Relaxed structures: ZnS0.0625Se0.9375/Zn0.75Mg0.25S0.1875Se0.8125 on ZnSe(001)

Each layer is strained to the substrate's lattice, and an alloy is one quasirandom cell.

Bulk Zn0.75Mg0.25S0.1875Se0.8125, strained in its (001) plane (4 Mg, 3 S, 13 Se and 12 Zn atoms), relaxed in r2SCAN+rVV10:
32
Lattice="7.9861 0 0 0 7.9861 0 0 0 11.3757" pbc="T T T"
Mg 0 3.995 0.715
Mg 3.994 3.997 0.717
Zn 0.06 7.975 0.757
Zn 3.93 7.974 0.765
S 2.002 0.004 2.123
Se 5.982 7.983 2.13
Se 1.998 3.995 2.248
Se 5.989 3.994 2.261
Zn 2.013 1.905 3.529
Zn 2.01 6.089 3.52
Zn 5.972 1.958 3.613
Zn 5.976 6.029 3.599
Se 0.022 6.052 4.937
Se 0.029 1.926 4.96
Se 3.963 1.986 5.02
Se 3.971 6.009 4.99
Mg 0.059 4.001 6.427
Zn 3.936 4.018 6.429
Zn 0.051 7.966 6.42
Zn 3.944 7.972 6.429
S 1.996 7.918 7.732
Se 5.991 0.005 7.783
S 2.054 4.055 7.822
Se 5.931 3.999 7.87
Mg 2.012 1.956 9.098
Zn 2.014 6.023 9.116
Zn 5.972 1.961 9.247
Zn 5.977 6.038 9.245
Se 7.974 1.928 10.639
Se 0.039 6.054 10.594
Se 3.957 6.062 10.614
Se 4 1.922 10.662

A superlattice of the two layers (6 Mg, 6 S, 42 Se and 42 Zn atoms), relaxed in r2SCAN:
96
Lattice="7.9861 0 0 0 7.9861 0 0 0 33.8888" pbc="T T T"
Zn 0.02 3.989 0.67
Zn 3.972 3.986 0.663
Zn 0.069 0.004 0.775
Zn 3.925 0 0.774
S 1.997 0.004 2.122
Se 5.989 0.003 2.103
Se 1.998 3.993 2.099
Se 5.988 3.993 2.061
Zn 1.998 1.941 3.454
Zn 5.991 2.006 3.492
Zn 1.998 6.05 3.451
Zn 5.991 5.985 3.49
Se 0.011 1.996 4.886
Se 3.986 1.996 4.885
Se 0.011 5.999 4.884
Se 3.986 5.999 4.883
Zn 0 0.004 6.302
Zn 3.998 0.004 6.302
Zn 0.008 3.998 6.291
Zn 3.99 3.998 6.291
Se 2 0.005 7.712
Se 5.992 0.005 7.714
Se 1.999 3.998 7.705
Se 5.992 3.998 7.708
Zn 2 2.008 9.117
Zn 5.992 1.999 9.129
Zn 2 5.989 9.117
Zn 5.992 5.998 9.129
Se 0.01 2 10.534
Se 3.989 2 10.537
Se 0.01 5.995 10.534
Se 3.989 5.995 10.537
Zn 0 3.998 11.941
Zn 3.998 3.998 11.946
Zn 0.066 0.004 11.951
Zn 3.933 0.004 11.954
S 1.997 0.001 13.287
Se 5.994 0.002 13.286
Se 1.996 3.996 13.35
Se 5.994 3.996 13.371
Zn 1.995 1.908 14.658
Zn 5.995 1.954 14.738
Zn 5.995 6.035 14.74
Zn 1.995 6.082 14.661
Se 0.028 1.918 16.116
Se 3.968 1.92 16.103
Se 0.027 6.067 16.122
Se 3.969 6.064 16.108
Zn 0.062 0.001 17.637
Zn 3.927 0 17.615
Mg 0.011 3.989 17.572
Mg 3.984 3.989 17.56
S 2.008 0.003 18.988
Se 5.974 0.008 18.988
Se 2.003 3.989 19.103
Se 5.985 3.982 19.097
Zn 2.013 1.904 20.392
Zn 5.97 6.021 20.439
Zn 2.012 6.082 20.377
Zn 5.972 1.962 20.473
Se 0.027 1.93 21.822
Se 3.973 6.001 21.843
Se 0.016 6.05 21.785
Se 3.963 1.981 21.878
Mg 0.057 4.01 23.279
Zn 3.933 4.011 23.282
Zn 0.046 7.963 23.274
Zn 3.941 7.964 23.283
S 1.993 7.92 24.589
Se 5.987 7.983 24.638
Se 5.931 3.99 24.718
S 2.049 4.053 24.672
Mg 2.01 1.962 25.951
Zn 2.015 6.019 25.968
Zn 5.968 1.955 26.101
Zn 5.971 6.025 26.094
Se 0.035 6.045 27.436
Se 3.996 1.924 27.519
Se 7.974 1.932 27.487
Se 3.955 6.055 27.468
Mg 7.977 4 28.938
Mg 3.999 4 28.951
Zn 0.061 7.967 28.965
Zn 3.925 7.968 28.994
S 1.986 7.979 30.347
Se 5.993 7.968 30.345
Se 1.991 3.993 30.46
Se 5.992 4 30.49
Zn 1.991 1.904 31.74
Zn 1.991 6.076 31.749
Zn 5.99 1.946 31.816
Zn 5.99 6.032 31.841
Se 0.023 1.955 33.196
Se 3.966 1.95 33.189
Se 0.027 6.028 33.209
Se 3.962 6.029 33.202
